Relaxed surfaces of Ca21Bi8Br18 (Fm-3m)

Miller indices refer to the conventional cell with roughly a = 18.4 Å. A slab's termination, or an adsorbate's site, needn't be the most stable one. Unless it was free, the lattice is the bulk crystal's, which may come from another functional.

A (100) slab (16 Bi, 36 Br and 42 Ca atoms), relaxed in r2SCAN with the first 30 atoms held:
94
Lattice="13.2696 0 0 0 13.2696 0 0 0 30.8679" pbc="T T F"
Br 2.265 2.265 13.69
Br 11.005 2.265 13.69
Ca 4.386 4.386 13.713
Ca 8.883 4.386 13.713
Ca 4.386 8.883 13.713
Ca 8.883 8.883 13.713
Br 2.265 11.005 13.69
Br 11.005 11.005 13.69
Ca 4.427 0 13.763
Ca 8.843 0 13.763
Bi 6.635 2.28 13.813
Ca 0 4.427 13.763
Bi 2.28 6.635 13.813
Bi 10.99 6.635 13.813
Ca 0 8.843 13.763
Bi 6.635 10.99 13.813
Br 6.635 6.635 13.975
Br 4.53 0 16.893
Br 8.74 0 16.893
Ca 6.635 2.138 16.893
Br 0 4.53 16.893
Br 4.571 4.571 16.893
Br 8.698 4.571 16.893
Ca 2.138 6.635 16.893
Ca 6.635 6.635 16.893
Ca 11.131 6.635 16.893
Br 0 8.74 16.893
Br 4.571 8.698 16.893
Br 8.698 8.698 16.893
Ca 6.635 11.131 16.893
Br 2.005 2.005 7.265
Br 11.265 2.005 7.265
Br 2.005 11.265 7.265
Br 11.265 11.265 7.265
Br 6.635 1.931 7.367
Br 1.931 6.635 7.367
Br 11.339 6.635 7.367
Br 6.635 11.339 7.367
Ca 4.482 0 7.594
Ca 8.787 0 7.594
Ca 0 4.482 7.594
Ca 0 8.787 7.594
Ca 0 0 7.753
Br 0 0 10.587
Bi 4.336 0 10.555
Bi 8.934 0 10.555
Bi 0 4.336 10.555
Br 4.363 4.363 10.645
Br 8.906 4.363 10.645
Bi 0 8.934 10.555
Br 4.363 8.906 10.645
Br 8.906 8.906 10.645
Ca 6.635 2.226 10.671
Ca 2.226 6.635 10.671
Ca 11.044 6.635 10.671
Ca 6.635 11.044 10.671
Ca 2.272 2.272 10.765
Ca 10.997 2.272 10.765
Ca 2.272 10.997 10.765
Ca 10.997 10.997 10.765
Br 6.635 6.635 19.794
Bi 6.635 2.279 19.94
Bi 2.279 6.635 19.94
Bi 10.991 6.635 19.94
Bi 6.635 10.991 19.94
Br 2.278 2.278 20.086
Br 10.992 2.278 20.086
Br 2.278 10.992 20.086
Br 10.992 10.992 20.086
Ca 4.383 4.383 20.213
Ca 8.887 4.383 20.213
Ca 4.383 8.887 20.213
Ca 8.887 8.887 20.213
Ca 4.416 0 20.291
Ca 8.854 0 20.291
Ca 0 4.416 20.291
Ca 0 8.854 20.291
Br 0 0 22.909
Ca 6.635 2.095 23.12
Ca 2.156 2.156 23.083
Ca 11.114 2.156 23.083
Br 4.361 4.361 23.114
Br 8.908 4.361 23.114
Ca 2.095 6.635 23.12
Ca 11.175 6.635 23.12
Br 4.361 8.908 23.114
Br 8.908 8.908 23.114
Ca 2.156 11.114 23.083
Ca 11.114 11.114 23.083
Ca 6.635 11.175 23.12
Bi 4.328 0 23.503
Bi 8.942 0 23.503
Bi 0 4.328 23.503
Bi 0 8.942 23.503

A (100) slab (16 Bi, 36 Br and 42 Ca atoms), relaxed in r2SCAN:
94
Lattice="13.2696 0 0 0 13.2696 0 0 0 30.8091" pbc="T T F"
Bi 6.635 2.243 7.464
Bi 2.243 6.635 7.464
Bi 11.026 6.635 7.464
Bi 6.635 11.026 7.464
Br 2.269 2.269 7.691
Br 11.001 2.269 7.691
Ca 4.321 4.321 7.721
Ca 8.949 4.321 7.721
Ca 4.321 8.949 7.721
Ca 8.949 8.949 7.721
Br 2.269 11.001 7.691
Br 11.001 11.001 7.691
Ca 4.394 0 7.794
Ca 8.876 0 7.794
Ca 0 4.394 7.794
Ca 0 8.876 7.794
Br 6.635 6.635 7.893
Ca 6.635 2.144 10.639
Ca 2.144 6.635 10.639
Ca 11.125 6.635 10.639
Ca 6.635 11.125 10.639
Br 4.565 4.565 10.746
Br 8.704 4.565 10.746
Br 4.565 8.704 10.746
Br 8.704 8.704 10.746
Br 4.524 0 10.76
Br 8.745 0 10.76
Br 0 4.524 10.76
Ca 6.635 6.635 10.751
Br 0 8.745 10.76
Br 6.635 6.635 13.663
Bi 6.635 2.282 13.752
Bi 2.282 6.635 13.752
Bi 10.987 6.635 13.752
Bi 6.635 10.987 13.752
Ca 4.436 0 13.878
Ca 8.834 0 13.878
Br 2.263 2.263 13.919
Br 11.006 2.263 13.919
Ca 0 4.436 13.878
Ca 4.385 4.385 13.908
Ca 8.885 4.385 13.908
Ca 0 8.834 13.878
Ca 4.385 8.885 13.908
Ca 8.885 8.885 13.908
Br 2.263 11.006 13.919
Br 11.006 11.006 13.919
Ca 6.635 2.199 16.931
Ca 2.25 2.25 16.901
Ca 11.019 2.25 16.901
Br 4.371 4.371 16.89
Br 8.898 4.371 16.89
Ca 2.199 6.635 16.931
Ca 11.07 6.635 16.931
Br 4.371 8.898 16.89
Br 8.898 8.898 16.89
Ca 2.25 11.019 16.901
Ca 11.019 11.019 16.901
Ca 6.635 11.07 16.931
Br 0 0 17.146
Bi 4.353 0 17.057
Bi 8.917 0 17.057
Bi 0 4.353 17.057
Bi 0 8.917 17.057
Br 6.635 2.111 20.049
Br 2.111 6.635 20.049
Br 11.159 6.635 20.049
Br 6.635 11.159 20.049
Ca 0 0 20.058
Br 2.069 2.069 20.063
Br 11.2 2.069 20.063
Br 2.069 11.2 20.063
Br 11.2 11.2 20.063
Ca 4.491 0 20.17
Ca 8.779 0 20.17
Ca 0 4.491 20.17
Ca 0 8.779 20.17
Br 0 0 22.916
Ca 6.635 2.241 23.016
Ca 2.241 6.635 23.016
Ca 11.029 6.635 23.016
Ca 6.635 11.029 23.016
Ca 2.314 2.314 23.088
Ca 10.956 2.314 23.088
Br 4.366 4.366 23.118
Br 8.904 4.366 23.118
Br 4.366 8.904 23.118
Br 8.904 8.904 23.118
Ca 2.314 10.956 23.088
Ca 10.956 10.956 23.088
Bi 4.392 0 23.345
Bi 8.878 0 23.345
Bi 0 4.392 23.345
Bi 0 8.878 23.345

A (210) slab (24 Bi, 54 Br and 63 Ca atoms), relaxed in r2SCAN with the first 94 atoms held:
141
Lattice="18.7661 0 0 -9.3831 20.9811 0 0 0 31.7352" pbc="T T F"
Br 0 8.291 11.717
Ca 9.383 8.323 11.706
Ca -3.13 8.389 11.684
Ca 3.13 8.389 11.684
Ca -6.203 15.433 11.706
Ca 6.203 15.433 11.706
Br -3.203 15.454 11.717
Br 3.203 15.454 11.717
Br 9.383 1.305 11.87
Br 9.383 11.284 12.894
Br 0 4.297 13.048
Br -6.18 18.116 13.048
Br 6.18 18.116 13.048
Bi 6.303 4.132 13.103
Bi 12.463 4.132 13.103
Ca 3.13 4.2 13.081
Ca 15.636 4.2 13.081
Ca 9.383 4.266 13.059
Br -3.203 11.156 13.149
Br 3.203 11.156 13.149
Ca 6.203 11.167 13.128
Ca 12.563 11.167 13.128
Ca -3.18 18.137 13.059
Ca 3.18 18.137 13.059
Br 0 18.371 13.175
Ca 0 6.97 14.411
Br 9.383 6.96 14.379
Bi 6.303 13.966 14.416
Bi 12.463 13.966 14.416
Br 6.465 0 14.48
Ca 9.383 0 14.48
Br 12.301 0 14.48
Bi -3.08 7.015 14.545
Bi 3.08 7.015 14.545
Ca 6.253 6.992 14.477
Ca 12.513 6.992 14.477
Ca -3.13 13.989 14.484
Ca 3.13 13.989 14.484
Br 0 14.021 14.582
Ca 9.383 14.011 14.55
Br 9.383 2.61 15.786
Ca -3.18 9.814 15.833
Ca 3.18 9.814 15.833
Br 6.18 9.825 15.812
Br 12.586 9.825 15.812
Ca 6.203 2.844 15.902
Ca 12.563 2.844 15.902
Br 3.203 2.865 15.913
Br 15.563 2.865 15.913
Ca 0 16.715 15.902
Br 9.383 16.684 15.913
Ca -6.253 16.781 15.88
Bi -3.08 16.849 15.858
Bi 3.08 16.849 15.858
Ca 6.253 16.781 15.88
Br 0 9.698 16.067
Br 0 19.676 17.091
Br 6.18 5.528 17.244
Br 12.586 5.528 17.244
Br 9.383 12.69 17.244
Ca 3.18 5.549 17.255
Ca 15.586 5.549 17.255
Bi -3.08 12.524 17.299
Bi 3.08 12.524 17.299
Ca 6.253 12.592 17.277
Ca 12.513 12.592 17.277
Ca 0 12.658 17.255
Br -6.18 19.549 17.345
Br 6.18 19.549 17.345
Ca -3.18 19.559 17.324
Ca 3.18 19.559 17.324
Br 0 5.782 17.372
Bi 6.303 1.377 18.612
Bi 12.463 1.377 18.612
Br 0 15.352 18.576
Ca 9.383 15.363 18.607
Ca 3.13 1.4 18.68
Ca 9.383 1.422 18.746
Ca 15.636 1.4 18.68
Br -2.918 8.392 18.677
Ca 0 8.392 18.677
Br 2.918 8.392 18.677
Bi -6.303 15.408 18.741
Ca -3.13 15.385 18.673
Ca 3.13 15.385 18.673
Bi 6.303 15.408 18.741
Br 0 1.432 18.778
Br 0 11.003 19.982
Ca -6.203 18.207 20.029
Br -3.203 18.217 20.008
Br 3.203 18.217 20.008
Ca 6.203 18.207 20.029
Bi 3.08 4.261 20.054
Bi 15.687 4.261 20.054
Br 6.255 7.501 7.467
Ca 3.521 7.302 7.893
Br 9.117 10.267 8.814
Br 3.358 9.935 8.862
Ca 6.299 9.943 9.054
Bi 3.028 5.405 10.069
Bi 15.744 5.561 10.123
Br 12.253 13.112 10.129
Br 6.549 12.852 10.16
Br 9.298 5.704 10.36
Ca 9.499 12.563 10.362
Ca -0.073 5.649 10.457
Ca 6.236 5.658 10.462
Ca 12.718 5.758 10.553
Bi 12.448 8.663 11.521
Br 9.332 15.285 11.507
Bi 6.28 8.521 11.688
Ca -2.844 11.266 19.948
Ca 6.257 4.183 20.034
Br 9.495 18.126 20.027
Ca 0.006 4.105 20.066
Br 9.386 4.132 20.085
Ca 12.51 4.16 20.051
Br 13.012 11.062 20.427
Ca -5.72 13.723 21.115
Ca 3.078 7.033 21.21
Br -0.001 7.122 21.289
Br 6.033 7.102 21.303
Ca 9.399 20.856 21.277
Br 9.353 0.036 21.433
Ca 6.157 0.116 21.417
Ca 12.648 0.065 21.395
Ca -2.982 6.894 21.362
Br -2.978 13.819 21.463
Br 12.892 7.167 21.566
Bi -6.299 20.728 21.731
Bi 6.345 20.781 21.713
Ca 9.373 2.677 22.614
Ca 3.144 2.625 22.681
Ca 15.648 2.679 22.726
Br 0.033 2.753 22.726
Bi 6.344 2.831 23.22
Bi 12.403 2.764 23.2
Ca 5.761 5.681 23.681
Ca 13.032 5.549 23.823
Br 3.135 6.48 24.037
Br 15.788 5.852 24.082

A (110) slab (16 Bi, 36 Br and 42 Ca atoms), relaxed in r2SCAN with the first 62 atoms held:
94
Lattice="13.2696 0 0 0 18.7661 0 0 0 30.4278" pbc="T T F"
Br 4.53 0 11.896
Br 8.74 0 11.896
Ca 4.427 3.13 11.896
Ca 8.843 3.13 11.896
Bi 4.355 6.303 11.896
Bi 8.914 6.303 11.896
Br 0 6.465 11.896
Ca 0 9.383 11.896
Ca 4.497 9.383 11.896
Ca 8.773 9.383 11.896
Br 0 12.301 11.896
Bi 4.355 12.463 11.896
Bi 8.914 12.463 11.896
Ca 4.427 15.636 11.896
Ca 8.843 15.636 11.896
Ca 6.635 0 14.035
Br 2.063 9.383 13.96
Br 6.635 9.383 14.002
Br 11.206 9.383 13.96
Ca 2.248 6.203 14.145
Ca 11.021 6.203 14.145
Ca 6.635 6.253 14.104
Ca 6.635 12.513 14.104
Ca 2.248 12.563 14.145
Ca 11.021 12.563 14.145
Bi 6.635 3.08 14.176
Br 2.265 3.203 14.161
Br 11.005 3.203 14.161
Br 2.265 15.563 14.161
Br 11.005 15.563 14.161
Bi 6.635 15.687 14.176
Ca 0 3.13 16.324
Ca 4.386 3.18 16.283
Ca 8.883 3.18 16.283
Br 4.37 6.18 16.266
Br 8.9 6.18 16.266
Bi 0 6.303 16.252
Bi 0 12.463 16.252
Br 4.37 12.586 16.266
Br 8.9 12.586 16.266
Ca 0 15.636 16.324
Ca 4.386 15.586 16.283
Ca 8.883 15.586 16.283
Br 0 0 16.426
Ca 0 9.383 16.393
Br 4.571 0 16.468
Br 8.698 0 16.468
Ca 2.138 0 18.531
Ca 6.635 0 18.531
Ca 11.131 0 18.531
Br 6.635 2.918 18.531
Bi 2.28 3.08 18.531
Bi 10.99 3.08 18.531
Ca 2.208 6.253 18.531
Ca 11.062 6.253 18.531
Br 2.105 9.383 18.531
Br 11.165 9.383 18.531
Ca 2.208 12.513 18.531
Ca 11.062 12.513 18.531
Bi 2.28 15.687 18.531
Bi 10.99 15.687 18.531
Br 6.635 15.848 18.531
Br 9.435 6.33 7.548
Br 9.435 12.436 7.548
Ca 9.04 3.627 7.974
Ca 9.04 15.14 7.974
Bi 6.514 3.022 9.35
Bi 6.514 15.744 9.35
Br 11.2 3.394 9.718
Br 6.707 9.383 9.75
Br 11.2 15.372 9.718
Br 11.185 9.383 9.844
Ca 6.64 0 9.898
Ca 6.585 6.236 9.873
Ca 11.151 6.359 9.909
Ca 11.151 12.407 9.909
Ca 6.585 12.53 9.873
Br 2.065 9.383 10.066
Br 8.7 0 20.361
Ca 4.516 3.024 20.519
Ca 0.005 9.383 20.53
Ca 4.516 15.743 20.519
Br 4.55 0 20.583
Ca 13.22 3.147 20.554
Ca 13.22 15.619 20.554
Br 0.072 0 20.678
Br 4.565 5.989 20.709
Br 4.565 12.777 20.709
Bi 13.149 6.361 21.078
Bi 13.149 12.405 21.078
Ca 2.405 5.757 22.453
Ca 2.405 13.01 22.453
Br 2.8 3.053 22.88
Br 2.8 15.713 22.88

A (311) slab (16 Bi, 36 Br and 42 Ca atoms), relaxed in r2SCAN with the first 56 atoms held:
94
Lattice="13.2696 0 0 -6.6348 22.0052 0 0 0 30.0747" pbc="T T F"
Br 2.063 5.867 12.131
Br 6.635 5.905 12.148
Br 11.206 5.867 12.131
Br 4.37 13.417 12.148
Br 8.9 13.417 12.148
Bi 6.635 20.754 12.179
Bi 0 13.378 12.266
Br -2.265 20.688 12.285
Br 2.265 20.688 12.285
Ca 6.635 0.669 13.141
Ca -2.248 15.326 13.074
Ca 2.248 15.326 13.074
Ca 6.635 15.342 13.136
Ca 2.248 0.611 13.168
Ca 11.021 0.611 13.168
Ca 0 8.068 13.168
Br 0 2.757 13.89
Bi 4.355 2.688 14.036
Bi 8.914 2.688 14.036
Br -2.105 10.002 14.08
Br 2.105 10.002 14.08
Bi -4.355 17.317 14.123
Bi 4.355 17.317 14.123
Br 0 17.248 14.269
Ca 6.635 4.663 15.024
Ca 0 11.936 14.992
Ca 6.635 19.336 15.019
Ca -2.248 19.393 14.992
Ca 2.248 19.393 14.992
Ca 2.248 4.679 15.086
Ca 11.021 4.679 15.086
Bi 0 6.627 15.893
Br -4.37 21.322 15.875
Br 4.37 21.322 15.875
Br 4.37 6.588 16.011
Br 8.9 6.588 16.011
Br -2.063 14.137 16.029
Br 2.063 14.137 16.029
Br 6.635 14.1 16.011
Bi 0 21.256 15.98
Ca 4.427 1.335 16.907
Ca 8.843 1.335 16.907
Ca -2.208 8.668 16.911
Ca 2.208 8.668 16.911
Ca -4.497 16.004 16.909
Ca 0 16.004 16.909
Ca 4.497 16.004 16.909
Br 2.265 3.414 17.807
Br 11.005 3.414 17.807
Bi 0 10.751 17.838
Br -2.063 17.87 17.789
Br 2.063 17.87 17.789
Br 6.635 17.908 17.807
Bi 6.635 3.375 17.925
Br 4.37 10.685 17.943
Br 8.9 10.685 17.943
Ca 6.635 18.7 7.946
Br -4.609 20.527 8.33
Br 4.609 20.527 8.33
Ca 0 0.231 9.567
Bi 6.635 16.373 9.806
Ca -3.916 14.826 9.881
Ca 3.916 14.826 9.881
Br 1.993 2.39 10.165
Br 11.277 2.39 10.165
Br 6.635 2.518 10.222
Br -2.273 16.981 10.325
Br 2.273 16.981 10.325
Ca 0 4.034 11.428
Ca 4.523 4.066 11.432
Ca 8.747 4.066 11.432
Ca -4.374 18.694 11.36
Ca 4.374 18.694 11.36
Ca 4.474 5.404 18.681
Ca 8.796 5.404 18.681
Ca 0 5.422 18.782
Ca -2.143 12.715 18.776
Ca 2.143 12.715 18.776
Ca 6.635 12.632 18.947
Br 0 14.587 19.426
Br 6.635 7.415 19.514
Bi -4.25 14.778 19.833
Bi 4.25 14.778 19.833
Bi 2.309 7.143 19.956
Bi 10.961 7.143 19.956
Ca 6.635 16.474 20.303
Ca 0 9.144 20.472
Ca 4.459 9.211 20.46
Ca 8.81 9.211 20.46
Br -2.208 11.195 21.482
Br 2.208 11.195 21.482
Bi 6.635 10.934 22
Ca 4.352 12.887 22.154
Ca 8.917 12.887 22.154
